Relaxed crystal structures

Fe2CoAl4 (C2/m), relaxed in r2SCAN:
{"group": "C2/m", "cell": {"a": 7.282, "b": 3.987, "c": 7.153, "beta": 113.29}, "sites": [["Fe", "4i", 0.2545, 0, 0.7562], ["Co", "2a", 0, 0, 0], ["Al", "4i", 0.1267, 0, 0.3802], ["Al", "4i", 0.3759, 0, 0.13]]}

Fe2CoGa4 (C2/m), relaxed in r2SCAN:
{"group": "C2/m", "cell": {"a": 7.356, "b": 3.974, "c": 7.223, "beta": 114.42}, "sites": [["Fe", "4i", 0.2523, 0, 0.7535], ["Co", "2a", 0, 0, 0], ["Ga", "4i", 0.1286, 0, 0.3818], ["Ga", "4i", 0.3774, 0, 0.1326]]}
